Relaxed surfaces of HfGeBr3Cl3 (R3)

Miller indices refer to the conventional cell with roughly a = 6.7 Å, c = 18.5 Å. A slab's termination, or an adsorbate's site, needn't be the most stable one. Unless it was free, the lattice is the bulk crystal's, which may come from another functional.

A (10-14) slab (9 Br, 9 Cl, 3 Ge and 3 Hf atoms), relaxed in r2SCAN with the first 10 atoms held:
24
Lattice="6.6164 0 0 0 9.897 0 0 0 25.6661" pbc="T T F"
Cl 0.974 0.541 10.881
Br 5.439 5.478 11.142
Cl 4.372 2.24 12.28
Br 2.21 6.858 12.279
Hf 3.308 4.325 12.482
Ge 3.308 9.17 12.608
Cl 1.271 3.541 13.352
Br 5.584 8.433 13.575
Cl 4.282 4.964 14.524
Br 2.131 0.005 14.785
Br 1.85 1.185 6.88
Cl 5.066 9.077 8.132
Hf 0.556 0.019 8.639
Cl 1.671 7.867 8.605
Br 5.545 2.494 8.754
Ge 6.577 4.727 8.989
Br 2.235 4.001 9.914
Br 5.615 1.386 15.888
Cl 1.085 6.659 15.877
Ge 0.315 3.604 16.103
Hf 0.001 8.726 16.219
Cl 4.598 7.988 17.066
Br 2.239 2.956 17.214
Cl 1.064 9.34 18.176

A (10-14) slab (9 Br, 9 Cl, 3 Ge and 3 Hf atoms), relaxed in r2SCAN with the first 11 atoms held:
24
Lattice="6.6164 0 0 0 9.897 0 0 0 28.1721" pbc="T T F"
Ge 0 4.747 11.472
Cl 4.579 9.015 12.216
Br 2.276 4.01 12.439
Cl 0.974 0.541 13.387
Br 5.439 5.478 13.648
Cl 4.372 2.24 14.786
Br 2.21 6.858 14.785
Hf 3.308 4.325 14.988
Ge 3.308 9.17 15.114
Cl 1.271 3.541 15.858
Br 5.584 8.433 16.081
Br 2.506 7.8 7.8
Ge 3.245 0.129 7.873
Br 5.651 9.519 8.797
Br 2.153 1.041 10.032
Br 5.529 2.454 11.155
Cl 1.087 7.696 11.205
Hf 0.012 9.774 11.356
Cl 4.345 4.96 16.96
Br 2.112 9.748 17.248
Hf 6.577 8.368 18.551
Cl 1.182 6.459 18.835
Cl 4.534 7.755 19.419
Cl 0.456 0.068 20.146

A (2-1-13) slab (12 Br, 12 Cl, 4 Ge and 4 Hf atoms), relaxed in r2SCAN with the first 9 atoms held:
32
Lattice="7.3602 0 0 2.9739 11.0674 0 0 0 27.135" pbc="T T F"
Hf 2.842 5.17 12.293
Br 4.333 0.727 13.426
Br 5.32 4.543 13.356
Br 6.379 8.222 13.485
Cl 2.744 7.05 13.699
Ge 6.383 2.24 13.833
Cl 1.869 3.631 13.779
Cl 3.887 10.768 13.962
Hf 5.816 10.304 15.221
Br 1.481 1.568 7.467
Br 2.356 5.159 7.471
Cl 9.132 10.542 7.619
Ge 3.495 3.169 7.982
Hf 0.135 0.132 9.401
Br 5.512 10.429 10.038
Cl 6.777 2.1 10.378
Br 4.453 6.635 10.488
Br 3.236 3.088 10.568
Cl 9.512 9.692 10.921
Cl 8.259 5.714 11.016
Ge 6.527 8.028 11.021
Br 8.296 9.698 16.187
Br 6.256 2.3 16.3
Br 7.354 5.718 16.404
Cl 4.877 8.652 16.615
Cl 2.656 1.02 16.674
Ge 2.045 7.487 17.111
Cl 3.522 4.481 17.272
Hf 5.715 4.605 18.03
Cl 5.494 6.404 19.446
Br 9.01 7.832 19.374
Cl 6.351 3.03 19.593
